Relaxed point defects in In5Li3O9 (Cm)

Each is one defect in a periodic cell, named by the atoms that it adds and removes. Nearby atoms may have rearranged, and its site needn't be the most stable one. Unless it was free, the lattice is the bulk crystal's, which may come from another functional.

One O vacancy (In25Li15O44, charge +2), loosely relaxed in r2SCAN:
84
Lattice="-8.2736 4.6875 -0.1886 -2.8944 -4.6875 -7.7659 -8.1371 -4.6875 7.5145" pbc="T T T"
In -8.46 -1.566 -7.836
O -4.039 -3 -6.515
O -6.732 -1.683 -6.535
O -9.181 -0.027 -6.538
Li -10.117 1.277 -5.48
Li -7.526 -3.186 -5.432
In -4.611 -4.683 -5.312
Li -10.041 -1.577 -5.326
O -8.354 -4.685 -4.063
O -10.95 -3.139 -4.068
O -13.73 -1.546 -4.123
O -11.12 0.043 -4.136
O -8.21 -1.54 -4
O -5.32 -3.071 -3.925
Li -11.839 -4.692 -2.946
In -14.692 -3.136 -2.949
In -11.93 -1.607 -2.923
Li -9.089 0.015 -2.851
In -9.169 -6.227 -2.803
Li -6.383 -4.725 -2.814
In -9.156 -3.132 -2.818
In -6.393 -1.555 -2.797
In -3.715 -3.316 -2.537
O -15.801 -4.689 -1.717
O -12.902 -6.419 -1.629
O -10.309 -4.687 -1.578
O -12.916 -2.991 -1.626
O -10.153 -1.68 -1.596
O -13.114 -0.045 -1.634
O -10.153 1.737 -1.648
O -10.148 -7.672 -1.545
O -7.406 -6.4 -1.478
O -7.359 -2.961 -1.515
O -4.571 -1.693 -1.481
O -2.042 -0.072 -1.504
O -7.534 0.035 -1.541
O -7.32 2.986 -1.446
In -16.695 -3.113 -0.316
In -11.157 -6.253 -0.192
In -11.191 -3.093 -0.236
In -13.943 -1.589 -0.237
In -8.381 -1.52 -0.181
In -5.68 -3.123 -0.058
In -8.321 1.592 -0.089
In -2.883 -1.587 0
In -2.863 1.554 -0.019
O -14.995 -2.976 0.968
O -9.455 -2.878 1.01
O -12.205 -1.719 1.031
O -12.2 1.689 0.993
O -11.776 -4.695 1.139
O -6.667 -1.689 1.132
O -9.421 2.99 1.057
O -9.504 -6.434 1.229
O -9.033 0.036 1.159
O -6.57 1.691 1.176
O -6.328 -4.688 1.254
O -3.536 0.003 1.279
Li -13.038 -6.208 2.034
In -9.87 -4.541 2.132
In -15.507 -4.662 2.156
Li -15.526 -1.53 2.223
Li -10.002 -1.394 2.232
In -12.757 -0.011 2.198
Li -12.66 -3.194 2.321
In -7.212 -0.019 2.341
Li -9.992 1.515 2.315
Li -7.071 -3.101 2.478
Li -4.463 -1.523 2.457
O -13.745 -4.674 3.495
O -10.99 -0.001 3.542
O -8.315 -4.734 3.611
O -16.383 -3.083 3.561
O -13.59 -1.551 3.621
O -10.862 -3.237 3.657
O -8.063 -1.576 3.712
O -5.338 -3.134 3.777
Li -14.374 0.012 4.738
In -14.526 -3.139 4.758
In -17.156 -1.515 4.814
In -11.77 -1.542 4.802
In -9.036 -3.123 4.854
Li -11.86 -4.508 4.99
O -12.717 -3.002 6.076

One O vacancy (In25Li15O44), loosely relaxed in r2SCAN:
84
Lattice="-8.2736 4.6875 -0.1886 -2.8944 -4.6875 -7.7659 -8.1371 -4.6875 7.5145" pbc="T T T"
In -8.547 -1.427 -7.781
O -4.051 -3.002 -6.516
O -6.767 -1.71 -6.526
In -4.601 -4.685 -5.326
Li -7.353 -3.176 -5.309
Li -10.177 -1.722 -5.205
O -11.104 0.001 -4.173
O -8.36 -4.688 -4.07
O -10.959 -3.122 -4.052
O -13.722 -1.544 -4.114
O -8.243 -1.548 -4.006
O -5.451 -3.128 -3.931
Li -11.841 -4.69 -2.952
In -14.673 -3.139 -2.975
In -11.927 -1.539 -2.879
Li -9.081 0.005 -2.887
In -9.154 -6.253 -2.808
Li -6.325 -4.674 -2.838
In -9.161 -3.154 -2.802
In -6.415 -1.544 -2.774
In -3.655 -3.142 -2.694
O -15.732 -4.682 -1.842
O -13.072 0.002 -1.681
O -10.151 -7.689 -1.584
O -12.892 -6.4 -1.63
O -10.302 -4.693 -1.601
O -12.892 -2.977 -1.633
O -10.141 -1.706 -1.566
O -10.144 1.703 -1.566
O -7.411 -6.459 -1.456
O -7.378 -2.977 -1.505
O -7.547 0.004 -1.547
O -7.399 2.991 -1.513
O -4.627 -1.7 -1.445
O -2.055 -0.002 -1.427
In -16.692 -3.261 -0.277
In -13.938 -1.572 -0.274
In -11.146 -6.283 -0.21
In -11.169 -3.124 -0.206
In -5.634 -3.117 -0.081
In -8.402 -1.561 -0.145
In -8.375 1.586 -0.141
In -2.878 -1.568 -0.017
In -2.902 1.572 -0.026
O -14.92 -2.975 0.979
O -12.194 -1.704 0.992
O -12.175 1.701 0.999
O -9.432 -6.446 1.089
O -11.801 -4.704 1.1
O -9.429 -2.978 1.062
O -6.664 -1.699 1.125
O -9.421 2.987 1.077
O -6.297 -4.678 1.224
O -9.032 0.013 1.162
O -6.659 1.747 1.162
O -3.544 -0.005 1.293
In -15.499 -4.683 2.118
Li -12.752 -6.208 2.247
In -9.964 -4.682 2.237
Li -15.463 -1.511 2.223
In -12.727 -0.005 2.18
Li -12.741 -3.156 2.268
Li -9.963 -1.508 2.333
In -7.203 -0.009 2.318
Li -9.985 1.501 2.317
Li -7.184 -3.158 2.411
Li -10.033 -7.659 2.503
Li -4.462 -1.534 2.458
O -13.762 -4.677 3.495
O -16.375 -3.145 3.509
O -10.969 -0.002 3.513
O -10.827 -6.256 3.64
O -8.236 -4.69 3.607
O -10.839 -3.141 3.643
O -13.599 -1.566 3.561
O -5.317 -3.114 3.739
O -8.063 -1.549 3.707
Li -11.703 -4.702 4.734
In -17.302 -1.538 4.704
Li -14.436 0.009 4.673
In -14.54 -3.122 4.766
In -11.781 -1.549 4.797
In -9.03 -3.133 4.866
O -12.798 -2.909 6.126

One O vacancy (In25Li15O44, charge +1, atomic moments summing to 0.7 μB), loosely relaxed in r2SCAN:
84
Lattice="-8.2736 4.6875 -0.1886 -2.8944 -4.6875 -7.7659 -8.1371 -4.6875 7.5145" pbc="T T T"
O -6.849 -1.674 -6.577
O -4.065 -2.981 -6.501
In -4.619 -4.681 -5.315
Li -7.341 -3.162 -5.28
Li -10.263 -1.72 -5.234
O -11.1 0.002 -4.181
O -8.373 -4.679 -4.091
O -13.71 -1.546 -4.117
O -10.946 -3.125 -4.046
O -8.2 -1.531 -4.017
O -5.447 -3.124 -3.924
Li -11.842 -4.675 -2.951
In -14.673 -3.123 -2.985
In -11.92 -1.548 -2.879
Li -9.073 -0.009 -2.903
In -9.178 -6.244 -2.843
Li -6.33 -4.699 -2.803
In -9.151 -3.143 -2.807
In -3.655 -3.159 -2.678
In -6.396 -1.549 -2.749
O -15.824 -4.681 -1.761
O -13.059 -0.009 -1.667
O -10.15 -7.68 -1.574
O -12.908 -6.4 -1.63
O -10.301 -4.698 -1.601
O -12.899 -2.988 -1.628
O -10.132 -1.704 -1.564
O -10.141 1.711 -1.571
O -7.389 -6.407 -1.499
O -7.376 -2.979 -1.501
O -7.54 0.012 -1.548
O -7.39 2.991 -1.506
O -4.62 -1.71 -1.431
O -2.045 0.004 -1.432
In -16.684 -3.148 -0.371
In -13.917 -1.587 -0.269
In -11.17 -6.267 -0.216
In -11.149 -3.121 -0.203
In -8.41 1.579 -0.152
In -5.632 -3.124 -0.073
In -8.389 -1.564 -0.144
In -5.646 3.159 -0.098
In -2.887 -1.556 -0.018
In -2.889 1.571 -0.016
O -15.004 -3.017 0.93
O -12.203 -1.729 1.013
O -12.165 1.698 1.017
O -9.45 -6.486 1.084
O -11.778 -4.698 1.115
O -9.405 -2.984 1.072
O -6.649 -1.688 1.135
O -6.693 1.79 1.146
O -9.425 2.999 1.072
O -6.3 -4.701 1.22
O -9.038 0.011 1.162
O -3.556 0.013 1.29
In -15.405 -4.691 2.146
In -9.939 -4.692 2.232
Li -15.464 -1.529 2.226
In -12.739 -0.012 2.187
In -7.215 0.01 2.314
Li -10.065 1.522 2.277
Li -12.602 -6.219 2.356
Li -12.564 -3.17 2.362
Li -7.235 -3.153 2.379
Li -9.925 -1.512 2.356
Li -4.513 -1.514 2.419
Li -10.049 -7.674 2.502
O -13.71 -4.681 3.517
O -16.357 -3.151 3.486
O -10.988 -0.001 3.541
O -10.837 -6.26 3.632
O -8.234 -4.699 3.61
O -10.848 -3.136 3.627
O -13.597 -1.561 3.583
O -8.088 -1.556 3.697
O -5.321 -3.13 3.763
Li -14.465 0.01 4.649
In -17.307 -1.539 4.698
Li -11.723 -4.685 4.761
In -14.546 -3.128 4.756
In -11.783 -1.544 4.804
In -9.039 -3.138 4.864
O -12.77 -2.956 6.09
